Relaxed surfaces of ZrGe (Fm-3m)

Miller indices refer to the conventional cell with roughly a = 5.5 Å. A slab's termination, or an adsorbate's site, needn't be the most stable one. Unless it was free, the lattice is the bulk crystal's, which may come from another functional.

A (100) slab (6 Ge and 6 Zr atoms), relaxed in r2SCAN:
12
Lattice="3.8685 0 0 0 3.8685 0 0 0 28.6771" pbc="T T F"
Ge 1.934 1.934 7.337
Zr 0 0 7.626
Zr 1.934 1.934 10.225
Ge 0 0 10.271
Ge 1.934 1.934 12.939
Zr 0 0 12.999
Ge 0 0 15.738
Zr 1.934 1.934 15.678
Ge 1.934 1.934 18.407
Zr 0 0 18.452
Zr 1.934 1.934 21.051
Ge 0 0 21.34
